Relaxed structures from a DFT study of an O vacancy near the interface of amorphous HfO2 on amorphous InGaZnO4

They can include metastable forms and reference structures, such as a clean host or a free molecule. Learned potentials proposed many of the starting structures, and made any amorphous part.

A reaction's end (Ga20H2Hf40In20O159Zn20, charge +2), relaxed in r2SCAN:
261
Lattice="11 0 0 0 11 0 0 0 26.3517" pbc="T T T"
O 7.888 1.047 0.028
O 6.08 8.409 0.07
In 1.73 9.345 0.224
O 4.389 5.728 0.441
O 5.187 0.1 0.458
Ga 0.878 4.372 0.71
O 3.452 8.298 0.669
In 9.514 2.203 0.89
O 10.378 5.623 0.869
Zn 5.248 2.037 0.995
O 0.23 7.997 1.111
O 7.638 9.8 1.517
Zn 7.021 7.569 1.589
O 7.205 5.483 1.693
In 4.846 9.608 1.834
O 0.766 10.331 1.846
In 1.9 1.082 1.923
In 9.715 9.617 1.862
O 0.785 2.89 1.988
O 1.861 5.415 1.964
Zn 7.283 0.615 2.07
O 3.685 2.19 2.196
Ga 9.017 5.555 2.247
In 3.657 6.644 2.21
O 6.657 2.454 2.335
O 8.826 7.51 2.302
Ga 0.679 6.814 2.471
O 9.271 0.88 2.636
O 9.244 3.699 2.646
O 5.391 7.79 2.76
O 3.218 10.492 2.843
Zn 2.959 3.818 2.867
Zn 6.207 4.24 2.858
O 2.006 7.867 3.146
O 4.536 4.925 3.441
O 5.871 10.899 3.413
O 10.489 5.973 3.635
Ga 1.626 9.659 3.579
Zn 4.257 0.986 3.721
Zn 8.162 2.495 3.848
In 0.13 3.889 3.79
O 10.383 9.345 3.932
O 1.242 0.682 4.092
O 7.726 6.027 4.506
In 9.174 7.655 4.519
In 10.218 0.432 4.602
O 2.029 4.058 4.57
In 5.855 7.223 4.713
O 3.741 6.894 4.946
Ga 6.862 10.428 4.862
O 7.333 8.701 4.99
O 6.803 3.302 5.053
O 8.202 0.726 5.238
O 10.211 2.685 5.193
O 3.781 1.781 5.403
O 2.113 9.517 5.441
In 3.711 4.859 5.499
Ga 7.318 4.858 5.87
In 2.054 0.687 6.078
Zn 5.464 2.215 6.097
Ga 3.063 8.094 6.113
O 5.699 5.665 6.296
O 6.031 0.151 6.364
O 9.96 7.594 6.479
O 10.993 10.811 6.517
O 4.789 8.576 6.739
Zn 0.434 8.879 6.744
Ga 10.647 3.127 6.927
Ga 7.777 1.042 7.091
O 0.116 4.841 7.362
O 8.388 4.946 7.376
O 1.872 7.531 7.387
O 3.341 4.523 7.516
Ga 4.923 10.23 7.519
O 1.012 1.988 7.599
Ga 9.798 6.165 7.577
Zn 5.668 7.064 7.662
O 9.228 2.235 7.784
O 6.496 2.293 7.758
O 3.201 10.878 7.755
Zn 1.792 5.679 7.939
O 8.512 10.708 8.132
In 10.452 0.486 8.478
O 7.281 7.336 8.656
In 7.842 3.54 8.924
O 0.662 9.633 8.861
Zn 2.104 2.347 9.08
O 5.809 10.49 9.097
Ga 4.279 4.623 9.161
O 4.593 6.549 9.18
In 7.628 9.247 9.243
O 10.345 6.704 9.319
Ga 2.43 10.124 9.269
Zn 5.527 1.476 9.472
O 3.941 2.765 9.571
O 6.133 4.557 9.913
O 2.463 5.545 9.915
Ga 10.979 8.35 10.015
O 3.689 9.041 10.041
O 2.083 0.552 10.345
O 7.156 2.131 10.403
Ga 3.258 7.25 10.428
O 10.14 1.06 10.505
O 9.198 3.994 10.482
In 6.367 6.65 10.529
O 9.373 9.111 10.54
O 1.271 2.926 10.809
Ga 9.668 5.734 10.778
O 1.462 7.929 11.075
O 6.586 8.82 11.096
Ga 5.033 9.908 11.13
O 5.022 0.755 11.327
Ga 1.802 4.585 11.342
In 8.32 0.817 11.417
O 8.221 6.514 11.512
Zn 0.633 0.303 11.636
In 3.326 1.899 11.592
Zn 6.525 3.493 11.695
O 0.132 5.251 11.843
O 4.569 6.773 11.797
In 10.428 3.096 11.99
O 3.469 4.02 12.016
In 8.651 8.425 12.401
O 0.104 9.75 12.634
H 5.914 4.338 12.911
Ga 3.924 5.503 12.932
Ga 1.069 8.175 12.939
O 4.452 9.47 12.854
O 7.989 10.611 12.998
O 7.736 2.291 13.065
O 10.694 1.406 13.172
O 2.521 0.917 13.253
O 2.243 6.458 13.342
O 10.47 7.289 13.361
H 8.306 2.97 13.497
O 1.261 3.709 13.56
Zn 5.713 8.42 13.726
O 9.683 4.152 13.949
O 7.474 7.93 13.971
Zn 10.093 10.613 13.989
Hf 0.225 5.496 14.053
Zn 3.299 10.292 14.079
Hf 1.321 1.979 14.483
O 1.939 8.69 14.605
Hf 7.246 0.803 14.669
O 4.337 5.457 14.722
O 5.514 2.165 15.126
Zn 8.291 6.823 15.235
O 7.422 4.974 15.337
Hf 3.064 7.094 15.308
Hf 5.686 4.144 15.42
O 4.799 8.113 15.448
O 8.759 10.7 15.447
O 0.446 0.102 15.539
O 8.293 2.193 15.738
O 1.553 5.675 15.741
O 5.904 10.717 15.734
O 10.02 5.982 15.786
O 2.75 2.469 15.893
O 0.001 2.583 15.993
O 3.151 10.662 15.979
Hf 9.204 4.053 16.07
Hf 9.818 0.997 16.597
Hf 4.402 1.133 16.583
Hf 1.373 9.637 16.635
O 7.593 7.703 16.867
Hf 5.962 9.018 16.994
O 2.413 7.79 17.124
O 10.756 8.23 17.099
O 5.439 4.304 17.337
Hf 0.536 6.361 17.393
Hf 1.665 3.228 17.515
O 10.84 4.326 17.523
O 8.288 4.644 17.822
O 5.817 1.464 18.01
O 10.078 10.551 17.984
O 5.165 7.452 18.064
Hf 9.003 8.675 18.222
O 9.28 2.045 18.285
O 3.39 2.206 18.29
Hf 6.741 6.026 18.286
O 7.382 9.931 18.288
O 2.025 10.267 18.343
O 4.789 10.044 18.407
O 2.047 5.085 18.486
O 0.892 1.924 18.765
Hf 3.499 8.475 19.054
Hf 5.167 3.166 19.183
Hf 9.781 3.873 19.254
O 10.547 6.062 19.265
O 8.041 7.163 19.287
Hf 6.243 0.21 19.68
Hf 9.811 0.616 19.709
Hf 2.517 0.783 19.74
O 1.634 7.733 19.658
O 5.768 5.211 19.769
O 9.973 8.713 20.004
O 6.801 2.461 20.171
Hf 1.397 5.757 20.347
O 4.527 1.239 20.365
O 8.534 4.81 20.457
O 8.155 0.01 20.622
O 2.973 9.891 20.593
O 0.521 0.134 20.668
O 0.393 4.064 20.685
O 4.233 7.574 20.68
O 9.627 2.322 20.831
O 4.098 3.786 20.8
Hf 9.264 6.691 20.939
Hf 0.752 9.068 21.066
O 2.24 1.988 21.399
O 5.982 9.939 21.403
Hf 4.658 5.675 21.631
Hf 7.552 3.528 21.737
O 0.185 6.98 21.742
Hf 0.379 2.352 21.927
O 7.902 7.826 21.861
O 2.536 5.886 21.977
Hf 4.12 2.312 22.335
O 6.517 5.185 22.301
Hf 4.175 9.199 22.274
Hf 7.9 9.777 22.342
O 10.084 9.55 22.526
O 2.087 8.652 22.587
O 4.018 0.2 22.828
O 8.966 5.627 22.826
O 6.162 2.411 22.85
O 5.097 7.384 23.091
O 4.161 4.273 23.221
O 8.695 2.935 23.305
O 0.572 0.873 23.447
O 0.431 3.479 23.539
Hf 1.539 6.928 23.458
Hf 7.244 6.727 23.554
O 8.509 0.133 23.924
O 7.264 8.789 24.066
O 3.256 2.104 24.285
Hf 9.669 4.463 24.394
Hf 10.378 10.445 24.355
O 3.953 9.258 24.501
O 6.112 0.321 24.555
Hf 7.28 2.025 24.601
O 0.093 6.044 24.611
O 2.968 6.323 24.693
Hf 4.119 0.237 24.868
O 5.897 5.842 24.888
O 0.609 8.65 24.869
Hf 1.202 2.06 25.025
Hf 4.008 4.359 25.193
O 8.504 6.342 25.229
Hf 4.586 7.422 25.336
O 5.574 3.061 25.713
O 8.239 3.615 25.673
Hf 7.265 10.034 25.766
O 10.783 0.802 25.911
O 10.749 3.348 25.925
Hf 10.158 7.312 25.869
O 9.29 9.273 25.873
O 2.268 3.695 26.011
O 2.379 0.411 26.109
Zn 6.869 4.874 26.257

A reaction's end (Ga20H2Hf40In20O159Zn20, charge +2), relaxed in r2SCAN:
261
Lattice="11 0 0 0 11 0 0 0 26.3517" pbc="T T T"
O 7.866 1.05 0.058
O 6.046 8.415 0.127
In 1.727 9.335 0.234
O 5.186 0.097 0.467
O 4.375 5.724 0.454
Ga 0.875 4.373 0.724
O 3.429 8.28 0.695
In 9.508 2.183 0.876
O 10.376 5.617 0.864
Zn 5.235 2.034 0.996
O 0.212 7.98 1.141
Zn 6.968 7.519 1.615
O 7.63 9.784 1.55
O 7.189 5.449 1.677
In 4.84 9.579 1.829
In 1.889 1.07 1.888
In 9.697 9.575 1.861
O 0.746 10.319 1.855
O 0.814 2.9 2.019
O 1.838 5.411 2.002
Zn 7.269 0.607 2.066
O 3.663 2.182 2.196
Ga 9.009 5.526 2.2
In 3.646 6.606 2.229
O 8.776 7.46 2.324
O 6.637 2.433 2.354
Ga 0.662 6.812 2.512
O 9.256 0.885 2.646
O 9.236 3.684 2.624
Zn 6.184 4.221 2.827
O 5.351 7.759 2.82
O 3.209 10.488 2.826
Zn 2.891 3.792 2.883
O 1.998 7.852 3.193
O 5.839 10.883 3.392
O 4.514 4.827 3.452
O 10.453 5.948 3.649
Ga 1.629 9.661 3.554
Zn 4.239 0.99 3.704
Zn 8.158 2.468 3.832
In 0.089 3.866 3.803
O 10.323 9.293 3.935
O 1.224 0.65 4.098
In 9.095 7.601 4.512
In 10.191 0.375 4.58
O 1.974 4.038 4.63
O 7.617 5.982 4.6
In 5.783 7.157 4.79
Ga 6.835 10.363 4.813
O 3.695 6.708 4.957
O 7.272 8.639 5.005
O 6.81 3.219 5.076
O 8.175 0.63 5.237
O 10.157 2.612 5.159
O 3.746 1.83 5.394
O 2.112 9.489 5.408
In 3.745 4.636 5.529
Ga 7.236 4.773 5.93
Ga 2.988 8.002 5.989
In 2.039 0.629 6.07
Zn 5.481 2.099 6.055
O 5.952 0.059 6.3
O 5.583 5.486 6.415
O 9.867 7.52 6.484
O 10.964 10.736 6.501
O 4.722 8.411 6.703
Zn 0.349 8.809 6.708
Ga 10.593 2.987 6.904
Ga 7.753 0.915 7.077
O 1.767 7.417 7.229
O 0.026 4.731 7.275
O 8.312 4.874 7.433
Ga 4.888 10.087 7.443
Zn 1.734 5.566 7.494
Ga 9.742 6.067 7.546
O 0.988 1.903 7.586
O 6.474 2.171 7.732
O 3.188 4.352 7.653
O 3.175 10.742 7.712
O 9.184 2.117 7.77
Zn 5.398 6.897 7.787
O 8.466 10.537 8.08
In 10.398 0.347 8.462
O 7.043 7.2 8.736
O 0.632 9.479 8.815
In 7.784 3.429 8.931
Zn 2.148 2.251 9.018
O 5.78 10.334 9.009
In 7.58 9.102 9.237
Ga 2.409 9.951 9.225
Ga 4.223 4.468 9.288
O 4.235 6.366 9.255
O 10.316 6.595 9.282
Zn 5.53 1.294 9.391
O 3.983 2.615 9.602
O 6.051 4.501 9.963
Ga 10.942 8.256 10.021
O 3.67 8.882 10.03
O 2.12 0.397 10.263
O 7.082 2.038 10.342
O 9.958 0.884 10.425
O 9.115 3.912 10.497
In 6.333 6.543 10.637
O 9.323 8.931 10.568
Ga 9.62 5.651 10.716
Ga 3.213 7.145 10.659
O 1.457 2.653 10.847
O 2.881 5.16 11.041
O 1.424 7.799 11.065
O 6.553 8.756 11.116
Ga 4.958 9.759 11.139
O 5.124 0.571 11.294
In 8.12 0.598 11.336
Zn 0.562 0.62 11.488
In 3.389 1.66 11.51
Ga 1.405 4.237 11.624
O 8.237 6.431 11.588
Zn 6.406 3.325 11.745
O 10.922 5.21 11.938
O 4.66 6.73 11.985
In 9.53 3.158 12.458
In 8.639 8.427 12.538
O 4.41 3.426 12.557
O 0.339 9.971 12.552
H 6.686 4.636 12.798
Ga 3.655 5.357 12.847
O 4.252 9.343 12.813
O 7.725 2.111 12.917
Ga 1.133 8.353 12.946
O 8.184 10.489 13.037
O 10.817 1.687 13.139
O 2.719 1.008 13.351
H 4.542 2.964 13.41
O 2.189 6.647 13.408
O 10.516 7.473 13.383
O 1.579 3.987 13.496
Zn 5.532 8.096 13.491
Zn 7.742 5.732 13.621
O 7.296 7.581 13.829
Zn 10.293 10.771 13.911
O 9.479 4.564 13.985
Hf 0.245 5.724 14.127
Zn 3.36 10.304 14.174
Hf 1.48 2.129 14.442
O 4.27 5.505 14.605
Hf 7.438 0.953 14.68
O 1.887 8.811 14.711
O 5.609 2.322 15.076
Hf 3.033 7.186 15.333
O 4.777 8.188 15.351
O 9.023 10.915 15.391
O 0.709 0.349 15.476
Hf 5.562 4.271 15.52
O 7.311 5.069 15.472
O 8.464 2.366 15.705
O 6.08 10.863 15.742
O 2.913 2.653 15.833
O 1.649 5.695 15.803
O 0.147 2.858 15.863
O 10.19 6.032 15.869
O 3.348 10.722 16.063
Hf 9.159 4.296 16.176
Hf 10.056 1.214 16.57
Hf 4.508 1.264 16.559
Hf 1.3 9.769 16.727
Hf 5.862 9.064 16.824
O 7.517 8.04 16.962
O 10.8 8.284 17.119
O 2.4 7.894 17.151
O 5.34 4.402 17.409
Hf 0.567 6.429 17.438
Hf 1.755 3.387 17.466
O 10.849 4.36 17.632
O 10.496 10.643 17.791
O 8.248 4.722 17.898
O 5.849 1.533 18.036
O 5.082 7.463 17.956
Hf 9.049 8.796 18.15
O 9.322 2.024 18.277
O 3.456 2.315 18.263
Hf 6.736 6.193 18.288
O 2.233 10.306 18.353
O 2.078 5.183 18.533
O 5.085 9.988 18.522
O 7.94 10.434 18.527
O 1.004 1.991 18.592
Hf 3.525 8.552 19.049
Hf 5.193 3.243 19.201
Hf 9.806 3.812 19.302
O 10.563 6.177 19.305
O 8.113 7.273 19.274
Hf 9.672 0.448 19.638
Hf 2.54 0.88 19.697
O 1.653 7.816 19.702
Hf 6.31 0.291 19.762
O 5.811 5.342 19.78
O 9.993 9.067 19.952
O 6.83 2.542 20.184
O 4.548 1.313 20.371
Hf 1.371 5.812 20.373
O 8.578 4.809 20.494
O 0.517 0.231 20.613
O 2.986 9.975 20.622
O 9.682 2.238 20.749
O 0.393 4.075 20.699
O 4.247 7.641 20.683
O 4.133 3.857 20.811
O 8.111 0.191 20.91
Hf 9.255 6.682 20.953
Hf 0.779 9.177 21.063
O 2.253 2.046 21.382
O 5.983 9.955 21.444
Hf 4.653 5.752 21.633
O 0.149 7.055 21.749
Hf 7.533 3.579 21.769
Hf 0.363 2.27 21.883
O 7.929 7.845 21.891
O 2.529 5.953 21.989
Hf 4.111 2.362 22.341
O 6.499 5.225 22.318
Hf 4.174 9.251 22.273
Hf 7.895 9.804 22.398
O 2.079 8.713 22.608
O 10.086 9.582 22.564
O 4.019 0.25 22.845
O 8.944 5.612 22.845
O 6.151 2.446 22.881
O 5.082 7.409 23.107
O 4.139 4.314 23.229
O 8.71 2.906 23.274
O 0.597 0.843 23.451
O 0.401 3.428 23.527
Hf 1.527 6.987 23.463
Hf 7.241 6.743 23.579
O 8.512 0.133 24.007
O 7.243 8.784 24.122
O 3.255 2.142 24.307
Hf 9.69 4.434 24.367
Hf 10.392 10.442 24.38
O 3.95 9.285 24.524
O 6.115 0.316 24.561
Hf 7.3 1.999 24.582
O 0.084 6.044 24.591
O 2.943 6.36 24.714
Hf 4.119 0.26 24.877
O 5.885 5.862 24.903
O 0.607 8.646 24.892
Hf 1.197 2.084 25.006
Hf 3.997 4.365 25.197
O 8.494 6.356 25.25
Hf 4.57 7.435 25.337
O 8.244 3.601 25.639
O 5.569 3.078 25.733
Hf 7.256 10.032 25.798
O 10.787 0.825 25.926
O 10.749 3.356 25.94
Hf 10.156 7.294 25.872
O 9.294 9.266 25.912
O 2.256 3.71 26.021
O 2.372 0.405 26.116
Zn 6.852 4.834 26.234

A reaction's end (Ga20H2Hf40In20O159Zn20, charge +2), relaxed in r2SCAN:
261
Lattice="11 0 0 0 11 0 0 0 26.3517" pbc="T T T"
O 7.883 1.065 0.045
O 6.056 8.405 0.112
In 1.727 9.316 0.239
O 4.367 5.706 0.445
O 5.194 0.079 0.461
Ga 0.85 4.338 0.715
O 3.44 8.266 0.673
In 9.546 2.151 0.902
O 10.369 5.598 0.869
Zn 5.242 2.022 0.991
O 0.216 7.96 1.121
O 7.636 9.792 1.529
Zn 6.974 7.486 1.59
O 7.177 5.421 1.692
In 4.858 9.558 1.826
In 1.886 1.041 1.9
In 9.697 9.552 1.864
O 0.745 10.292 1.851
O 0.732 2.826 1.964
O 1.833 5.349 2
Zn 7.268 0.596 2.082
O 3.658 2.157 2.185
Ga 8.995 5.511 2.223
In 3.638 6.593 2.222
O 8.782 7.456 2.296
O 6.619 2.409 2.354
Ga 0.658 6.772 2.477
O 9.232 3.666 2.627
O 9.256 0.866 2.659
O 5.364 7.736 2.79
O 3.214 10.446 2.814
Zn 2.966 3.774 2.905
Zn 6.206 4.195 2.913
O 1.999 7.817 3.14
O 5.856 10.842 3.419
O 4.523 4.874 3.479
O 10.461 5.932 3.635
Ga 1.641 9.613 3.568
Zn 4.249 0.941 3.687
Zn 8.18 2.44 3.832
In 0.116 3.851 3.772
O 10.332 9.28 3.925
O 1.242 0.604 4.086
O 7.682 5.965 4.539
In 9.126 7.595 4.516
In 10.205 0.367 4.581
O 2.002 3.977 4.598
In 5.806 7.136 4.747
Ga 6.842 10.351 4.863
O 6.811 3.255 5.008
O 3.695 6.792 4.972
O 7.287 8.62 5.014
O 8.181 0.643 5.238
O 10.216 2.628 5.171
O 3.775 1.727 5.38
O 2.11 9.424 5.432
In 3.66 4.771 5.572
Ga 7.294 4.782 5.897
Zn 5.477 2.145 6.015
In 2.061 0.605 6.059
Ga 3.022 7.992 6.133
O 5.656 5.551 6.33
O 5.998 0.049 6.379
O 9.933 7.509 6.472
O 10.987 10.709 6.466
Zn 0.416 8.778 6.739
O 4.766 8.418 6.788
Ga 10.679 3.043 6.908
Ga 7.771 0.954 7.083
O 0.095 4.751 7.433
O 8.36 4.879 7.408
O 1.845 7.433 7.417
Ga 4.877 10.103 7.491
O 1.046 1.904 7.562
O 3.297 4.493 7.615
Ga 9.79 6.085 7.575
O 9.239 2.134 7.717
O 6.5 2.267 7.661
Zn 5.564 6.884 7.747
O 3.164 10.734 7.715
Zn 1.754 5.607 8.079
O 8.469 10.558 8.083
In 10.441 0.37 8.377
O 7.191 7.183 8.731
O 0.649 9.54 8.824
In 7.887 3.414 8.921
Zn 2.1 2.163 9.104
O 5.712 10.397 9.112
In 7.561 9.111 9.21
Zn 5.552 1.382 9.278
Ga 4.185 4.468 9.318
O 4.604 6.332 9.344
O 10.307 6.702 9.314
Ga 2.423 9.967 9.259
O 3.981 2.611 9.516
O 7.4 1.67 10.046
Ga 10.938 8.352 10.045
O 3.715 8.887 9.993
O 2.396 5.422 10.116
O 6.127 4.255 10.164
O 2.299 0.419 10.329
O 10.274 0.96 10.334
O 9.152 3.947 10.501
Ga 3.219 7.154 10.523
In 6.362 6.458 10.624
O 9.313 9.126 10.567
Ga 9.68 5.686 10.744
O 1.46 2.699 10.899
Ga 5.033 9.94 11.046
O 1.43 7.933 11.084
O 6.558 8.788 11.112
In 8.532 0.429 11.201
O 5.223 0.88 11.366
Zn 6.422 2.701 11.441
O 8.24 6.467 11.526
Zn 0.747 0.664 11.566
In 3.42 1.873 11.582
Ga 1.653 4.361 11.559
O 0.02 5.228 11.918
O 4.582 6.785 11.949
O 3.63 4.005 12.053
In 9.566 3.212 12.442
In 8.563 8.385 12.445
O 0.323 10.014 12.559
O 4.351 9.572 12.742
O 7.684 2.186 12.819
Ga 1.09 8.387 12.927
H 6.279 4.599 12.953
Ga 3.714 5.531 13
O 8.206 10.528 12.98
O 10.713 1.648 13.164
O 2.615 1.058 13.319
H 6.78 5.058 13.282
O 2.195 6.635 13.392
O 10.467 7.5 13.362
Zn 5.534 8.266 13.434
O 1.389 3.985 13.559
O 7.282 7.772 13.894
Zn 10.206 10.752 13.894
O 9.611 4.44 14.088
Hf 0.201 5.707 14.077
Zn 3.318 10.379 14.11
Hf 1.377 2.18 14.422
Hf 7.361 0.969 14.571
O 4.294 5.558 14.748
O 1.899 8.826 14.672
O 5.604 2.352 15.065
Zn 8.268 7.005 15.297
O 4.746 8.27 15.307
Hf 3.016 7.228 15.353
O 8.889 10.88 15.371
O 0.603 0.299 15.478
Hf 5.641 4.293 15.523
O 7.345 5.204 15.565
O 8.374 2.352 15.658
O 6.018 10.882 15.682
O 1.522 5.801 15.771
O 2.818 2.638 15.854
O 9.988 6.157 15.861
O 0.075 2.764 15.95
O 3.29 10.751 16.024
Hf 9.184 4.202 16.159
Hf 9.942 1.135 16.539
Hf 4.46 1.298 16.511
Hf 1.318 9.807 16.699
O 7.646 8.174 16.769
Hf 5.868 9.09 16.778
O 10.804 8.327 17.111
O 2.426 7.922 17.16
O 5.351 4.327 17.412
Hf 1.7 3.36 17.489
Hf 0.545 6.469 17.456
O 10.83 4.427 17.551
O 10.448 10.656 17.849
O 8.257 4.667 17.903
O 5.186 7.415 17.866
O 5.775 1.483 18.024
O 9.306 2.081 18.235
Hf 9.071 8.84 18.184
O 3.4 2.294 18.266
Hf 6.697 6.068 18.332
O 2.216 10.348 18.34
O 2.047 5.191 18.506
O 5.089 9.929 18.498
O 7.924 10.453 18.541
O 0.951 2.063 18.728
Hf 3.518 8.553 19.05
Hf 5.136 3.182 19.209
O 8.065 7.273 19.173
Hf 9.799 3.887 19.279
O 10.538 6.14 19.294
Hf 9.633 0.56 19.63
Hf 2.5 0.886 19.712
O 1.619 7.81 19.662
Hf 6.286 0.272 19.767
O 5.775 5.26 19.805
O 9.96 8.882 19.997
O 6.797 2.493 20.16
O 4.51 1.292 20.368
Hf 1.373 5.817 20.381
O 8.537 4.851 20.471
O 0.443 0.202 20.601
O 4.234 7.596 20.638
O 2.973 9.951 20.601
O 9.623 2.317 20.737
O 0.383 4.103 20.715
O 4.08 3.826 20.818
O 8.107 0.196 20.914
Hf 9.24 6.739 20.92
Hf 0.744 9.157 21.07
O 2.217 2.011 21.421
O 5.964 9.95 21.422
Hf 7.536 3.549 21.731
Hf 4.637 5.716 21.661
O 0.152 7.04 21.739
Hf 0.328 2.305 21.888
O 7.87 7.846 21.851
O 2.523 5.949 21.996
O 6.497 5.192 22.318
Hf 4.159 9.237 22.271
Hf 4.095 2.342 22.352
Hf 7.883 9.796 22.396
O 2.067 8.706 22.591
O 10.068 9.548 22.56
O 4.011 0.228 22.84
O 8.952 5.648 22.821
O 6.148 2.435 22.855
O 5.065 7.39 23.079
O 8.718 2.903 23.243
O 4.13 4.298 23.235
O 0.555 0.849 23.435
O 0.408 3.44 23.52
Hf 1.515 6.983 23.477
Hf 7.239 6.728 23.562
O 8.507 0.122 23.997
O 7.234 8.777 24.106
O 3.244 2.117 24.303
Hf 9.666 4.448 24.352
Hf 10.383 10.427 24.379
O 3.955 9.269 24.503
O 6.111 0.321 24.558
Hf 7.302 2.006 24.572
O 0.08 6.034 24.595
O 2.938 6.353 24.709
Hf 4.115 0.244 24.88
O 5.884 5.864 24.896
O 0.608 8.632 24.881
Hf 1.182 2.065 24.997
Hf 3.978 4.355 25.208
O 8.49 6.348 25.233
Hf 4.572 7.427 25.332
O 8.202 3.63 25.582
O 5.548 3.069 25.726
Hf 7.257 10.036 25.791
O 10.794 0.794 25.92
O 10.714 3.337 25.909
Hf 10.145 7.284 25.87
O 9.289 9.253 25.895
O 2.234 3.692 26.007
O 2.373 0.383 26.109
Zn 6.817 4.823 26.252
